Relaxed structures from a DFT study of these cases:
- HfCl4 adsorbed on a full inhibitor layer of trichloro(propyl)silane (bound by Si(nPr)Cl3 → SiC3H7Cl* + 2 Cl*; 1.3 per nm²) on bare Ru(0001)
- the reaction HfCl4 → HfCl3* + Cl* at a full inhibitor layer of trichloro(propyl)silane (bound by Si(nPr)Cl3 → SiC3H7Cl* + 2 Cl*; 1.3 per nm²) on bare Ru(0001)
- HfCl4 adsorbed on a full inhibitor layer of trichloro(propyl)silane (bound by Si(nPr)Cl3 → SiC3H7Cl* + 2 Cl*; 1.3 per nm²), less one molecule per cell, on bare Ru(0001)
- the reaction HfCl4 → HfCl3* + Cl* at a full inhibitor layer of trichloro(propyl)silane (bound by Si(nPr)Cl3 → SiC3H7Cl* + 2 Cl*; 1.3 per nm²), less one molecule per cell, on bare Ru(0001)

They can include metastable forms and reference structures, such as a clean host or a free molecule. Learned potentials proposed many of the starting structures, and made any amorphous part.

A slab (C3Cl3H7Ru100Si), relaxed in r2SCAN+rVV10 with the first 50 atoms held:
114
Lattice="13.485 0 0 -6.7425 11.6784 0 0 0 25" pbc="T T F"
Ru 0 1.557 6
Ru 2.697 1.557 6
Ru 5.394 1.557 6
Ru 8.091 1.557 6
Ru 10.788 1.557 6
Ru -1.349 3.893 6
Ru 1.348 3.893 6
Ru 4.045 3.893 6
Ru 6.742 3.893 6
Ru 9.439 3.893 6
Ru -2.697 6.229 6
Ru 0 6.229 6
Ru 2.697 6.229 6
Ru 5.394 6.229 6
Ru 8.091 6.229 6
Ru -4.046 8.564 6
Ru -1.349 8.564 6
Ru 1.348 8.564 6
Ru 4.045 8.564 6
Ru 6.742 8.564 6
Ru -5.394 10.9 6
Ru -2.697 10.9 6
Ru 0 10.9 6
Ru 2.697 10.9 6
Ru 5.394 10.9 6
Ru 1.348 0.779 8.126
Ru 4.045 0.779 8.126
Ru 6.742 0.779 8.126
Ru 9.439 0.779 8.126
Ru 12.136 0.779 8.126
Ru 0 3.114 8.126
Ru 2.697 3.114 8.126
Ru 5.394 3.114 8.126
Ru 8.091 3.114 8.126
Ru 10.788 3.114 8.126
Ru -1.349 5.45 8.126
Ru 1.348 5.45 8.126
Ru 4.045 5.45 8.126
Ru 6.742 5.45 8.126
Ru 9.439 5.45 8.126
Ru -2.697 7.786 8.126
Ru 0 7.786 8.126
Ru 2.697 7.786 8.126
Ru 5.394 7.786 8.126
Ru 8.091 7.786 8.126
Ru -4.046 10.121 8.126
Ru -1.349 10.121 8.126
Ru 1.348 10.121 8.126
Ru 4.045 10.121 8.126
Ru 6.742 10.121 8.126
Ru -1.346 3.894 10.239
Ru 5.393 6.224 10.25
Ru -1.342 8.564 10.246
Ru 1.354 8.56 10.245
Ru 4.045 8.559 10.241
Ru 6.743 8.565 10.25
Ru -2.702 10.906 10.248
Ru -0.005 10.911 10.225
Ru 5.399 10.901 10.231
Ru 0.01 1.561 10.268
Ru 2.699 1.555 10.25
Ru 5.391 1.559 10.259
Ru 8.086 1.553 10.265
Ru 10.786 1.553 10.269
Ru 1.352 3.889 10.258
Ru 4.046 3.896 10.255
Ru 6.744 3.892 10.258
Ru 9.433 3.89 10.253
Ru -2.694 6.227 10.261
Ru -0.006 6.229 10.26
Ru 2.701 6.216 10.254
Ru 8.091 6.229 10.255
Ru -4.05 8.562 10.251
Ru -5.395 10.904 10.259
Ru 2.697 10.893 10.259
Ru 12.165 0.74 12.287
Ru 1.354 0.779 12.304
Ru 4.044 0.817 12.303
Ru 6.715 0.795 12.296
Ru 0.016 3.11 12.33
Ru 2.709 3.108 12.305
Ru 5.396 3.116 12.304
Ru 8.065 3.131 12.301
Ru 10.798 3.127 12.307
Ru -1.343 5.444 12.323
Ru 4.05 5.445 12.307
Ru 6.745 5.447 12.307
Ru 1.387 5.465 12.291
Ru 9.394 5.464 12.292
Ru -2.703 7.791 12.311
Ru 0.042 7.777 12.311
Ru 2.706 7.766 12.311
Ru 5.408 7.786 12.302
Ru 8.059 7.765 12.3
Ru -4.046 10.121 12.318
Ru -1.346 10.129 12.313
Ru 1.301 10.11 12.31
Ru 4.109 10.084 12.346
Ru 6.732 10.118 12.304
Ru 9.439 0.805 12.362
Cl -1.353 3.89 14.248
Cl -2.68 9.338 14.241
Si 2.671 10.379 14.188
H 2.7 7.594 14.749
H 0.264 8.334 14.71
Cl 9.488 0.823 14.875
H 0.479 6.693 15.366
C 0.699 7.749 15.54
C 2.193 7.998 15.652
C 2.561 9.473 15.837
H 3.54 9.582 16.315
H 0.172 8.065 16.444
H 2.604 7.405 16.475
H 1.834 9.986 16.475
